Relaxed point defects in TlInS2 (C2/c)

Each is one defect in a periodic cell, named by the atoms that it adds and removes. Nearby atoms may have rearranged, and its site needn't be the most stable one. Unless it was free, the lattice is the bulk crystal's, which may come from another functional.

One interstitial Tl atom (In16S32Tl17, charge +2, atomic moments summing to 0.7 μB), loosely relaxed in r2SCAN:
65
Lattice="0 -11.017 0 -11.0446 0 0.0167 2.6997 0 -15.0661" pbc="T T T"
S 1.781 -8.763 -14.181
S -6.215 -6.339 -14.231
S -0.58 -0.885 -14.233
S -3.224 -3.781 -14.141
Tl -5.104 -1.678 -13.914
Tl -7.402 -10.74 -13.649
Tl -3.709 -8.759 -13.292
Tl 1.886 -3.371 -13.29
Tl -0.922 -6.096 -13.197
In 0.352 -10.237 -12.698
In -7.78 -7.383 -12.658
In -4.899 -4.982 -12.674
In -1.926 -2.203 -12.659
S -6.336 -3.31 -11.567
S -3.503 -0.62 -11.554
S -6.293 -8.984 -11.431
S 1.925 -0.677 -11.405
S -1.002 -8.821 -11.291
S 1.931 -5.953 -11.224
S -3.563 -6.326 -11.145
S -0.558 -3.517 -11.116
In -4.888 -2.013 -10.007
In -7.725 -10.297 -9.878
In 0.569 -7.53 -9.855
In -2.192 -4.806 -9.745
Tl -3.364 -8.791 -9.173
Tl -6.584 -6.484 -9.158
Tl -8.723 -3.154 -9.233
Tl -1.056 -0.922 -9.173
S -6.398 -0.801 -8.487
S -8.917 -8.765 -8.386
S -3.424 -3.17 -8.404
S -1.007 -6.419 -8.318
S -1.899 -10.118 -6.655
S -5.058 -7.766 -6.668
S 0.497 -2.234 -6.706
S -7.523 -4.724 -6.649
Tl 0.437 -7.785 -5.83
Tl -5.117 -2.301 -5.803
Tl -7.438 -10.157 -5.731
Tl -1.955 -4.65 -5.692
In -3.498 -8.959 -5.178
In -6.257 -6.238 -5.167
In -9.055 -3.473 -5.175
In -0.697 -0.689 -5.2
S -4.851 -10.491 -3.771
S -10.357 -10.225 -3.763
S -2.025 -7.529 -3.782
S -2.204 -2.025 -3.76
S -7.712 -7.58 -3.662
S 0.622 -4.945 -3.723
S -4.901 -4.772 -3.707
S -7.548 -2.126 -3.739
In -8.994 -0.689 -2.369
In -6.155 -8.961 -2.307
In -3.479 -6.21 -2.27
In -0.733 -3.411 -2.313
Tl -10.41 -7.556 -1.93
Tl -7.613 -4.857 -1.873
Tl -2.245 -10.218 -1.848
Tl -4.689 -2.198 -1.843
S -7.617 -10.324 -0.834
S -4.632 -7.792 -0.776
S -2.252 -4.646 -0.822
S -10.338 -2.063 -0.794

One interstitial In atom (In17S32Tl16, charge +3), loosely relaxed in r2SCAN:
65
Lattice="0 -11.017 0 -11.0446 0 0.0167 2.6997 0 -15.0661" pbc="T T T"
S 2.018 -8.958 -14.328
S -6.021 -6.371 -14.25
S -0.653 -0.899 -14.23
S -3.554 -3.386 -14.074
In 0.321 -7.152 -13.803
Tl -1.722 -5.223 -13.433
Tl -3.695 -8.83 -13.284
Tl 1.852 -3.191 -13.311
Tl -6.27 -0.681 -13.159
In 0.654 -10.463 -12.782
In -7.467 -7.661 -12.771
In -5.108 -4.773 -12.634
In -2.19 -1.86 -12.58
S 1.841 -6.101 -11.854
S -0.793 -8.671 -11.836
S -3.538 -6.203 -11.322
S -0.711 -3.439 -11.313
S -6.475 -3.334 -11.262
S 2.011 -0.747 -11.261
S -6.122 -8.969 -11.23
S -3.585 -0.424 -11.204
In 0.619 -7.477 -10.11
In -7.686 -10.272 -9.802
In -2.184 -4.77 -9.802
In -4.918 -2.023 -9.817
Tl -3.167 -8.678 -9.175
Tl -6.505 -6.434 -9.079
Tl -8.776 -3.148 -9.071
Tl -1.054 -1.029 -9.038
S -8.937 -8.61 -8.52
S -0.864 -6.377 -8.504
S -3.371 -3.23 -8.327
S -6.505 -0.842 -8.335
S -4.938 -7.77 -6.68
S -1.914 -10.345 -6.565
S -7.298 -4.658 -6.584
S 0.506 -2.348 -6.616
Tl 0.411 -7.95 -5.862
Tl -5.047 -2.29 -5.785
Tl -7.44 -10.158 -5.599
Tl -1.876 -4.734 -5.635
In -3.463 -9.039 -5.161
In -6.085 -6.234 -5.112
In -8.942 -3.523 -5.132
In -0.67 -0.857 -5.054
S -7.486 -2.047 -3.773
S -4.822 -10.529 -3.71
S -1.945 -7.7 -3.745
S -10.243 -5.092 -3.719
S -4.676 -4.762 -3.698
S -10.36 -10.354 -3.627
S -7.502 -7.571 -3.582
S -2.059 -2.252 -3.517
In -3.351 -6.284 -2.314
In -6.054 -9.022 -2.177
In -0.462 -3.625 -2.19
In -8.915 -0.763 -2.21
Tl -2.036 -10.45 -1.883
Tl -10.135 -7.695 -1.898
Tl -4.88 -2.061 -1.899
Tl -7.614 -4.763 -1.798
S -7.59 -10.302 -0.746
S -1.84 -5.163 -0.685
S -10.013 -2.374 -0.69
S -4.531 -7.698 -0.647

One interstitial In atom (In17S32Tl16, charge +1), relaxed in r2SCAN:
65
Lattice="0 -11.017 0 -11.0446 0 0.0167 2.6997 0 -15.0661" pbc="T T T"
S -3.623 -3.174 -14.315
S -0.477 -0.968 -14.275
S 1.936 -8.704 -14.237
S -6.141 -6.382 -14.172
Tl -3.775 -8.733 -13.383
Tl -0.407 -6.462 -13.427
Tl 1.868 -3.362 -13.409
Tl -6.101 -0.747 -13.337
In 0.718 -10.355 -12.882
In -4.814 -4.759 -12.914
In -2.09 -2.044 -12.739
In -7.645 -7.553 -12.581
S -0.951 -9.055 -11.576
S -8.88 -0.861 -11.554
S -3.426 -6.208 -11.413
S -6.287 -3.499 -11.351
S -0.548 -3.4 -11.33
S -3.476 -0.536 -11.322
S -6.19 -8.946 -11.14
S 1.967 -6.178 -11.101
In 0.47 -7.819 -9.992
In -7.701 -10.443 -9.917
In -1.935 -4.818 -9.945
In -4.835 -2.018 -9.943
In -5.403 -5.566 -9.494
Tl -3.437 -8.862 -9.365
Tl -8.829 -3.229 -9.374
Tl -0.634 -0.605 -9.37
S 1.506 -9.559 -8.533
S -0.925 -6.484 -8.458
S -3.621 -3.661 -8.508
S -6.417 -0.905 -8.427
Tl -7.786 -6.953 -8.164
S 0.486 -2.236 -6.771
S -1.974 -10.146 -6.733
S -4.859 -7.508 -6.734
S -7.281 -4.407 -6.616
Tl 0.411 -7.733 -5.788
Tl -7.613 -10.247 -5.686
Tl -1.958 -4.628 -5.742
Tl -4.975 -2.115 -5.724
In -0.701 -0.662 -5.29
In -3.494 -8.9 -5.239
In -6.12 -6.071 -5.172
In -9.014 -3.355 -5.205
S -10.315 -10.235 -3.859
S -4.855 -10.409 -3.811
S -1.964 -7.572 -3.785
S -7.662 -7.46 -3.841
S -10.343 -4.913 -3.8
S -7.505 -1.981 -3.787
S -2.15 -1.972 -3.776
S -4.733 -4.657 -3.743
In -6.213 -8.874 -2.4
In -0.661 -3.389 -2.389
In -3.415 -6.192 -2.33
In -8.989 -0.646 -2.321
Tl -2.282 -10.138 -1.837
Tl -10.173 -7.735 -1.772
Tl -7.809 -4.604 -1.821
Tl -4.629 -2.206 -1.767
S -7.816 -10.027 -0.915
S -4.675 -7.714 -0.857
S -2.203 -4.607 -0.9
S -10.164 -2.214 -0.845

One interstitial In atom (In17S32Tl16, charge +2, atomic moments summing to 0.7 μB), loosely relaxed in r2SCAN:
65
Lattice="0 -11.017 0 -11.0446 0 0.0167 2.6997 0 -15.0661" pbc="T T T"
S 2.194 -9.124 -14.217
S -5.973 -6.409 -14.204
S -0.622 -0.906 -14.201
S -3.757 -3.199 -14.114
In 0.477 -7.215 -13.789
Tl -1.816 -5.309 -13.586
Tl -3.624 -8.801 -13.304
Tl 1.824 -3.227 -13.283
Tl -6.188 -0.756 -13.17
In 0.682 -10.508 -12.703
In -7.369 -7.719 -12.685
In -5.085 -4.727 -12.64
In -2.216 -1.923 -12.617
S -0.746 -8.726 -11.708
S 1.98 -6.146 -11.72
S -0.718 -3.472 -11.348
S -3.637 -6.196 -11.221
S -6.465 -3.337 -11.206
S -9.026 -0.802 -11.156
S -3.539 -0.447 -11.178
S -6.042 -9.04 -11.139
In 0.677 -7.501 -10.044
In -2.165 -4.79 -9.82
In -4.897 -2.015 -9.786
In -7.651 -10.322 -9.748
Tl -3.119 -8.679 -9.234
Tl -6.474 -6.42 -9.146
Tl -8.827 -3.261 -9.116
Tl -1.016 -1.028 -9.108
S -8.886 -8.652 -8.453
S -0.814 -6.345 -8.476
S -3.304 -3.205 -8.328
S -6.504 -0.903 -8.275
S -4.966 -7.731 -6.696
S -1.916 -10.301 -6.619
S -7.303 -4.623 -6.587
S 0.519 -2.29 -6.63
Tl 0.458 -7.913 -5.847
Tl -5.02 -2.323 -5.755
Tl -7.445 -10.174 -5.653
Tl -1.864 -4.703 -5.669
In -3.476 -9.017 -5.21
In -6.128 -6.225 -5.115
In -8.945 -3.477 -5.142
In -0.69 -0.798 -5.087
S -4.854 -10.515 -3.785
S -1.95 -7.653 -3.819
S -10.282 -5.033 -3.748
S -7.497 -2.034 -3.746
S -10.381 -10.309 -3.646
S -7.6 -7.575 -3.648
S -4.759 -4.78 -3.633
S -2.129 -2.18 -3.594
In -6.129 -9.008 -2.26
In -3.362 -6.302 -2.316
In -0.552 -3.552 -2.251
In -8.961 -0.73 -2.225
Tl -2.139 -10.333 -1.859
Tl -10.194 -7.658 -1.877
Tl -4.879 -2.039 -1.859
Tl -7.716 -4.683 -1.777
S -7.605 -10.296 -0.766
S -4.499 -7.855 -0.757
S -1.856 -5.097 -0.751
S -10.104 -2.318 -0.724

S in place of one Tl atom (In16S33Tl15, charge +3), relaxed in r2SCAN:
64
Lattice="0 -11.017 0 -11.0446 0 0.0167 2.6997 0 -15.0661" pbc="T T T"
S -3.915 -2.731 -14.429
S 1.913 -8.718 -14.266
S -0.469 -0.941 -14.274
S -5.603 -6.656 -13.98
Tl -0.197 -6.664 -13.62
Tl 1.856 -3.03 -13.252
Tl -6.015 -0.519 -13.274
S -3.982 -7.568 -13.031
In -4.8 -4.389 -12.958
In 0.608 -10.304 -12.828
In -2.206 -1.885 -12.816
In -7.645 -7.679 -12.575
S -2.827 -6.013 -12.395
S -0.929 -8.717 -11.697
S 1.84 -6.016 -11.588
S -0.869 -3.635 -11.609
S -6.181 -9 -11.168
S 1.811 -0.708 -11.222
S -3.496 -0.486 -11.234
S -6.193 -3.755 -11.126
In 0.549 -7.566 -10.048
In -4.854 -2.047 -9.886
In -7.75 -10.338 -9.804
In -1.927 -4.586 -9.675
Tl -3.361 -8.816 -9.306
Tl -0.97 -0.885 -9.187
Tl -8.696 -3.101 -9.073
Tl -6.728 -6.481 -9.034
S -1.048 -6.485 -8.509
S -9.03 -8.726 -8.448
S -6.509 -0.94 -8.41
S -3.38 -3.263 -8.302
S -5.037 -7.822 -6.702
S 0.482 -2.337 -6.68
S -1.985 -10.278 -6.632
S -7.449 -4.69 -6.58
Tl 0.417 -7.887 -5.809
Tl -5.092 -2.291 -5.693
Tl -7.447 -10.204 -5.614
Tl -1.944 -4.762 -5.62
In -3.516 -9.01 -5.16
In -6.182 -6.277 -5.167
In -0.725 -0.807 -5.159
In -9.058 -3.513 -5.108
S -10.322 -10.36 -3.77
S -1.98 -7.621 -3.793
S -4.852 -10.488 -3.656
S -7.622 -7.611 -3.658
S -10.37 -5.053 -3.663
S -4.828 -4.826 -3.692
S -2.142 -2.192 -3.655
S -7.536 -2.145 -3.686
In -3.438 -6.309 -2.296
In -6.191 -8.994 -2.166
In -0.625 -3.533 -2.206
In -8.987 -0.758 -2.219
Tl -10.165 -7.866 -1.91
Tl -7.632 -4.748 -1.903
Tl -4.7 -2.165 -1.859
Tl -2.161 -10.299 -1.837
S -7.875 -10.111 -0.772
S -4.451 -7.911 -0.725
S -2.289 -4.788 -0.702
S -10.185 -2.296 -0.699

S in place of one Tl atom (In16S33Tl15, charge +1), loosely relaxed in r2SCAN:
64
Lattice="0 -11.017 0 -11.0446 0 0.0167 2.6997 0 -15.0661" pbc="T T T"
S 1.898 -8.836 -14.294
S -6.06 -6.429 -14.193
S -3.653 -3.295 -14.218
S -0.58 -0.896 -14.181
Tl 1.823 -3.243 -13.294
Tl -3.669 -8.827 -13.187
Tl -0.636 -6.246 -13.206
Tl -6.187 -0.841 -13.22
In 0.648 -10.318 -12.755
In -7.656 -7.613 -12.73
In -4.882 -4.832 -12.726
In -2.146 -2.077 -12.687
S 2.019 -6.047 -11.385
S -6.179 -8.995 -11.285
S -0.805 -8.921 -11.332
S -3.488 -6.281 -11.291
S -0.645 -3.478 -11.295
S -6.351 -3.446 -11.302
S -8.998 -0.732 -11.285
S -3.51 -0.546 -11.289
In 0.717 -7.561 -9.902
In -4.875 -2.062 -9.856
In -7.639 -10.321 -9.771
In -2.128 -4.824 -9.831
Tl -3.277 -8.827 -9.391
Tl -6.468 -6.389 -9.373
Tl -8.792 -3.184 -9.282
Tl -0.908 -0.917 -9.324
S -0.829 -6.347 -8.403
S -3.317 -3.255 -8.361
S -8.817 -8.718 -8.338
S -6.403 -0.876 -8.342
S -4.538 -7.229 -6.836
S -1.965 -10.206 -6.737
S -7.523 -4.653 -6.692
S 0.479 -2.274 -6.665
Tl 0.432 -7.902 -5.922
Tl -1.842 -4.663 -5.862
Tl -5.158 -2.357 -5.829
In -3.393 -8.786 -5.364
In -6.099 -6.107 -5.368
In -0.753 -0.721 -5.221
S -7.01 -9.723 -5.053
In -9.025 -3.451 -5.132
S -5.203 -10.23 -4.15
S -7.486 -7.919 -4.132
S 0.643 -5.009 -3.777
S -2.285 -2.081 -3.825
S 0.513 -10.234 -3.713
S -7.511 -2.15 -3.656
S -2.02 -7.701 -3.647
S -5.166 -4.884 -3.47
In -0.748 -3.451 -2.403
In -9.033 -0.683 -2.418
In -3.501 -6.271 -2.305
In -6.208 -8.96 -2.06
Tl -1.958 -10.401 -1.718
Tl -10.272 -7.695 -1.687
Tl -7.967 -4.449 -1.593
Tl -4.592 -2.396 -1.618
S -7.911 -10.127 -0.854
S -2.293 -4.656 -0.896
S -10.35 -2.128 -0.885
S -4.569 -7.877 -0.726

S in place of one Tl atom (In16S33Tl15, charge +2, atomic moments summing to 0.7 μB), loosely relaxed in r2SCAN:
64
Lattice="0 -11.017 0 -11.0446 0 0.0167 2.6997 0 -15.0661" pbc="T T T"
S -3.913 -2.759 -14.44
S -0.507 -0.895 -14.259
S 2.105 -8.894 -14.173
S -5.528 -6.719 -13.778
Tl -0.142 -6.63 -13.623
Tl 1.793 -3.063 -13.322
Tl -6.101 -0.487 -13.297
In -4.859 -4.36 -12.932
In 0.62 -10.316 -12.77
In -2.228 -1.893 -12.807
S -3.94 -7.487 -12.693
In -7.603 -7.725 -12.464
S -2.805 -5.829 -12.229
S -0.921 -8.785 -11.579
S -0.791 -3.464 -11.474
S 1.983 -6.063 -11.382
S -6.322 -3.673 -11.184
S 1.805 -0.777 -11.186
S -3.557 -0.507 -11.239
S -6.186 -9.121 -11.072
In 0.571 -7.613 -9.974
In -4.889 -2.091 -9.886
In -2.067 -4.745 -9.832
In -7.789 -10.416 -9.727
Tl -3.345 -8.904 -9.326
Tl -0.981 -0.982 -9.279
Tl -8.797 -3.212 -9.151
Tl -6.673 -6.491 -9.078
S -1.034 -6.466 -8.493
S -9.015 -8.78 -8.36
S -3.466 -3.431 -8.371
S -6.528 -1.023 -8.368
S -1.99 -10.237 -6.68
S -5.034 -7.822 -6.704
S 0.509 -2.287 -6.709
S -7.462 -4.705 -6.645
Tl 0.416 -7.834 -5.812
Tl -7.448 -10.208 -5.653
Tl -1.916 -4.716 -5.704
Tl -5.04 -2.276 -5.711
In -3.504 -9.002 -5.174
In -6.21 -6.273 -5.206
In -9.027 -3.49 -5.16
In -0.707 -0.737 -5.216
S -10.3 -10.32 -3.8
S -1.98 -7.595 -3.802
S -4.829 -10.494 -3.674
S -7.654 -7.608 -3.703
S -10.349 -5.031 -3.729
S -4.868 -4.798 -3.742
S -7.51 -2.147 -3.712
S -2.139 -2.118 -3.748
In -3.453 -6.254 -2.338
In -0.624 -3.479 -2.323
In -8.964 -0.742 -2.26
In -6.183 -8.974 -2.222
Tl -10.141 -7.885 -1.871
Tl -7.65 -4.741 -1.91
Tl -2.248 -10.17 -1.79
Tl -4.617 -2.21 -1.842
S -2.271 -4.658 -0.851
S -7.852 -10.101 -0.815
S -4.547 -7.805 -0.782
S -10.186 -2.284 -0.774

S in place of one In atom (In15S33Tl16, charge +3), relaxed in r2SCAN:
64
Lattice="0 -11.017 0 -11.0446 0 0.0167 2.6997 0 -15.0661" pbc="T T T"
S 1.692 -8.693 -14.238
S -6.16 -6.409 -14.232
S -3.523 -3.436 -14.224
S -0.543 -0.914 -14.24
Tl -5.32 -1.419 -13.623
Tl 1.754 -3.132 -13.353
Tl -0.447 -6.38 -13.271
Tl -3.745 -8.623 -13.219
In -4.945 -4.893 -12.767
In 0.538 -10.283 -12.743
In -7.703 -7.631 -12.717
In -1.957 -2.178 -12.692
S -6.345 -2.959 -11.852
S -3.538 -0.542 -11.606
S -6.24 -9.051 -11.327
S -0.924 -8.88 -11.312
S 1.996 -6.05 -11.33
S -0.637 -3.601 -11.221
S 1.744 -0.774 -11.206
S -3.848 -6.232 -11.068
In -4.861 -1.903 -9.992
In -7.774 -10.357 -9.911
In 0.612 -7.543 -9.881
In -2.256 -4.828 -9.822
Tl -8.796 -3.272 -9.289
Tl -0.843 -0.789 -9.291
Tl -3.244 -8.794 -9.222
Tl -6.598 -6.658 -9.221
S -6.502 -0.908 -8.48
S -8.951 -8.826 -8.363
S -1.009 -6.402 -8.381
S -3.454 -3.169 -8.449
S -5.082 -7.888 -6.66
S -7.558 -4.752 -6.624
S 0.646 -2.089 -6.646
S -1.907 -10.169 -6.537
Tl -5.118 -2.338 -5.972
Tl 0.401 -7.734 -5.901
Tl -1.721 -4.36 -5.881
Tl -7.57 -10.322 -5.769
In -6.113 -6.171 -5.266
In -3.423 -8.847 -5.153
In -8.955 -3.4 -5.108
In -0.568 -0.619 -5.076
S -4.819 -4.654 -3.864
S -10.363 -4.955 -3.767
S -1.92 -7.598 -3.685
S -7.46 -2.021 -3.689
S -2.111 -1.983 -3.693
S -10.22 -10.211 -3.553
S -7.391 -7.663 -3.561
S -4.962 -10.091 -3.45
In -3.415 -6.094 -2.485
S -6.118 -8.769 -2.367
In -0.685 -3.482 -2.304
In -8.952 -0.78 -2.146
Tl -7.774 -4.649 -1.758
Tl -4.694 -2.15 -1.769
Tl -1.901 -10.379 -1.697
Tl -10.426 -7.52 -1.71
S -4.999 -7.583 -1.132
S -2.248 -4.724 -0.85
S -10.191 -2.356 -0.726
S -7.641 -10.763 -0.286

S in place of one In atom (In15S33Tl16, charge +1), loosely relaxed in r2SCAN:
64
Lattice="0 -11.017 0 -11.0446 0 0.0167 2.6997 0 -15.0661" pbc="T T T"
S 1.737 -8.658 -14.24
S -3.544 -3.394 -14.198
S -6.033 -6.544 -14.094
S -0.387 -0.956 -14.117
Tl -5.838 -1.063 -13.568
Tl 1.798 -3.338 -13.482
Tl -3.713 -8.73 -13.432
Tl -0.657 -6.349 -13.134
In 0.669 -10.253 -12.724
In -7.787 -7.517 -12.69
In -4.85 -4.88 -12.703
In -2.064 -2.099 -12.701
S -8.595 -0.739 -11.571
S -6.335 -9.229 -11.358
S -6.394 -3.462 -11.402
S -3.444 -0.5 -11.392
S -3.43 -6.301 -11.291
S 1.972 -6.05 -11.218
S -0.615 -3.457 -11.218
S -0.644 -9.095 -11.027
S -7.675 -10.395 -10.28
In -4.874 -2.046 -10.109
In -2.189 -4.759 -9.8
In 0.76 -7.578 -9.622
Tl -8.94 -3.392 -9.381
Tl -1.083 -0.855 -9.199
Tl -3.231 -8.589 -9.15
Tl -6.613 -6.53 -9.038
S -6.586 -0.473 -8.938
S -3.5 -3.17 -8.418
S -0.993 -6.338 -8.336
S -8.638 -8.313 -7.989
S -2.053 -10.233 -6.661
S -7.394 -4.553 -6.669
S 0.481 -2.261 -6.714
S -4.906 -7.639 -6.62
Tl -7.444 -10.103 -5.847
Tl 0.568 -7.715 -5.793
Tl -1.885 -4.75 -5.719
Tl -4.963 -2.246 -5.569
In -6.244 -6.156 -5.186
In -9.015 -3.423 -5.185
In -0.731 -0.722 -5.225
In -3.465 -8.932 -5.107
S 0.661 -10.272 -3.816
S -7.708 -7.617 -3.827
S 0.664 -4.967 -3.797
S -4.806 -10.491 -3.709
S -2.018 -7.526 -3.676
S -7.523 -2.112 -3.698
S -2.212 -2.059 -3.747
S -4.969 -4.731 -3.608
In -6.221 -8.968 -2.363
In -0.709 -3.476 -2.371
In -9.024 -0.701 -2.347
In -3.529 -6.216 -2.241
Tl -2.215 -10.188 -1.785
Tl -10.202 -7.742 -1.832
Tl -7.775 -4.662 -1.778
Tl -4.615 -2.238 -1.677
S -7.818 -10.131 -0.885
S -4.741 -7.786 -0.777
S -2.255 -4.641 -0.823
S -10.25 -2.238 -0.84

S in place of one In atom (In15S33Tl16, charge +2, atomic moments summing to 0.7 μB), loosely relaxed in r2SCAN:
64
Lattice="0 -11.017 0 -11.0446 0 0.0167 2.6997 0 -15.0661" pbc="T T T"
S 1.703 -8.614 -14.222
S -3.514 -3.424 -14.195
S -6.048 -6.547 -14.061
S -0.359 -0.963 -14.087
Tl -5.807 -1.108 -13.59
Tl -3.69 -8.726 -13.459
Tl 1.806 -3.323 -13.51
Tl -0.663 -6.328 -13.133
In 0.659 -10.225 -12.71
In -7.806 -7.513 -12.659
In -4.838 -4.882 -12.693
In -2.052 -2.115 -12.689
S -8.585 -0.68 -11.524
S -6.394 -3.483 -11.379
S -3.455 -0.507 -11.413
S -6.326 -9.196 -11.322
S -3.446 -6.308 -11.252
S -0.617 -3.481 -11.192
S 1.985 -6.072 -11.121
S -0.675 -9.116 -10.993
S -7.656 -10.358 -10.246
In -4.88 -2.037 -10.11
In -2.21 -4.752 -9.767
In 0.664 -7.557 -9.606
Tl -8.963 -3.328 -9.382
Tl -3.31 -8.643 -9.195
Tl -1.106 -0.864 -9.205
Tl -6.547 -6.376 -9.07
S -6.572 -0.448 -8.914
S -3.527 -3.157 -8.405
S -1.066 -6.364 -8.282
S -8.861 -8.32 -7.807
S -1.869 -10.069 -6.657
S -4.982 -7.714 -6.655
S -7.358 -4.539 -6.692
S 0.483 -2.259 -6.731
Tl -7.371 -10.187 -5.756
Tl -1.899 -4.671 -5.756
Tl 0.421 -7.885 -5.749
Tl -4.984 -2.284 -5.589
In -6.262 -6.185 -5.209
In -9.013 -3.44 -5.218
In -0.711 -0.718 -5.24
In -3.474 -8.934 -5.148
S 0.67 -5.025 -3.869
S 0.65 -10.244 -3.81
S -7.729 -7.638 -3.846
S -2.197 -2.055 -3.779
S -4.782 -10.493 -3.73
S -1.975 -7.537 -3.749
S -4.952 -4.751 -3.66
S -7.53 -2.109 -3.731
In -6.203 -8.958 -2.384
In -0.68 -3.494 -2.43
In -9.002 -0.689 -2.359
In -3.492 -6.205 -2.29
Tl -2.203 -10.189 -1.782
Tl -7.762 -4.656 -1.791
Tl -10.147 -7.738 -1.747
Tl -4.574 -2.263 -1.678
S -7.801 -10.122 -0.895
S -2.231 -4.633 -0.872
S -10.23 -2.257 -0.889
S -4.685 -7.789 -0.829

Tl in place of one S atom (In16S31Tl17, charge +1), relaxed in r2SCAN:
64
Lattice="0 -11.017 0 -11.0446 0 0.0167 2.6997 0 -15.0661" pbc="T T T"
S 1.928 -8.776 -14.167
S -3.681 -3.218 -14.231
S -0.567 -0.813 -14.227
S -5.943 -6.462 -14.104
Tl -3.68 -8.622 -13.415
Tl 1.91 -3.228 -13.359
Tl -0.328 -6.384 -13.334
Tl -5.957 -0.842 -13.334
In -2.077 -2.067 -12.751
In 0.647 -10.313 -12.736
In -4.81 -4.77 -12.708
In -7.525 -7.658 -12.63
S -0.62 -3.493 -11.353
S -0.748 -8.821 -11.294
S 1.789 -0.921 -11.252
S -3.438 -0.526 -11.322
S -6.172 -9.143 -11.193
S -3.514 -6.251 -11.181
S -8.824 -6.065 -11.227
S -6.302 -3.405 -11.22
In -7.786 -10.552 -9.938
In 0.794 -7.529 -9.833
In -2.067 -4.795 -9.835
In -4.765 -2.009 -9.84
Tl -3.101 -9.026 -9.57
Tl -6.188 -5.744 -9.391
Tl -0.803 -0.899 -9.22
Tl -9.254 -3.676 -9.117
S -0.472 -5.995 -8.368
S -6.289 -0.718 -8.351
S -8.976 -9.046 -8.331
S -3.28 -3.26 -8.329
Tl -6.017 -8.703 -7.857
S -2.111 -9.899 -6.587
S -7.295 -4.783 -6.564
S 0.843 -1.821 -6.635
Tl 0.47 -7.731 -5.686
Tl -5.044 -2.253 -5.689
Tl -7.972 -10.648 -5.606
Tl -2.073 -4.808 -5.598
In -8.93 -3.466 -5.193
In -0.836 -0.555 -5.239
In -3.725 -8.537 -5.129
In -5.899 -6.419 -5.144
S 0.619 -4.926 -3.887
S -2.202 -2.107 -3.895
S -4.86 -10.389 -3.83
S -7.692 -7.555 -3.794
S 0.558 -10.235 -3.663
S -7.528 -2.072 -3.661
S -1.993 -7.474 -3.626
S -4.929 -4.697 -3.595
In -6.255 -8.973 -2.364
In -0.7 -3.421 -2.396
In -9.055 -0.697 -2.253
In -3.49 -6.129 -2.194
Tl -2.357 -10.025 -1.808
Tl -7.673 -4.768 -1.826
Tl -4.606 -2.151 -1.773
Tl -10.105 -7.742 -1.715
S -7.836 -10.109 -0.827
S -4.722 -7.756 -0.801
S -2.265 -4.512 -0.816
S -10.241 -2.272 -0.818

Tl in place of one S atom (In16S31Tl17, charge +3), relaxed in r2SCAN:
64
Lattice="0 -11.017 0 -11.0446 0 0.0167 2.6997 0 -15.0661" pbc="T T T"
S 1.883 -8.973 -14.507
S -0.912 -0.552 -14.363
S -6.223 -6.286 -14.069
S -3.499 -3.428 -14.045
In -0.502 -9.136 -13.887
Tl -8.489 -4.028 -13.597
Tl -5.76 -1.178 -13.446
Tl -1.066 -5.487 -13.322
Tl -4.014 -8.727 -13.04
Tl 1.78 -0.627 -13.007
In -7.859 -7.686 -12.809
In -2.16 -1.839 -12.646
In -4.915 -4.811 -12.545
S -6.596 -9.491 -11.655
S 1.934 -6.097 -11.465
S -0.711 -9.249 -11.414
S -0.559 -3.203 -11.298
S -3.609 -0.435 -11.225
S -3.467 -6.225 -11.141
S -6.399 -3.476 -11.08
In 0.6 -7.634 -10.096
In -2.05 -4.641 -9.852
In -4.881 -2.011 -9.776
In -7.335 -9.997 -9.418
Tl -6.341 -6.13 -9.184
Tl -1.039 -0.836 -9.158
Tl -3.053 -8.587 -9.097
Tl -9.268 -3.896 -9.055
S -0.664 -6.196 -8.518
S -8.953 -8.63 -8.335
S -3.253 -3.154 -8.312
S -6.429 -0.84 -8.242
S 0.623 -2.293 -6.695
S -1.864 -10.129 -6.618
S -4.971 -7.823 -6.649
S -7.324 -4.723 -6.53
Tl 0.409 -7.782 -5.767
Tl -1.829 -4.696 -5.735
Tl -5.035 -2.398 -5.659
Tl -7.425 -10.204 -5.52
In -0.62 -0.747 -5.248
In -3.48 -9.033 -5.1
In -6.139 -6.337 -5.077
In -8.927 -3.471 -5.109
S -2.172 -2.159 -3.907
S -10.275 -10.276 -3.808
S -4.796 -10.566 -3.658
S -10.286 -4.971 -3.662
S -1.937 -7.729 -3.649
S -7.495 -2.116 -3.609
S -7.529 -7.633 -3.483
S -4.802 -4.914 -3.545
In -0.68 -3.435 -2.384
In -8.973 -0.681 -2.251
In -3.306 -6.335 -2.198
In -6.073 -9.117 -2.127
Tl -1.846 -10.619 -1.972
Tl -10.237 -7.647 -1.848
Tl -7.549 -4.862 -1.76
Tl -4.716 -2.215 -1.774
S -2.089 -4.729 -0.795
S -10.605 -1.862 -0.82
S -7.679 -10.288 -0.686
S -4.618 -7.771 -0.501
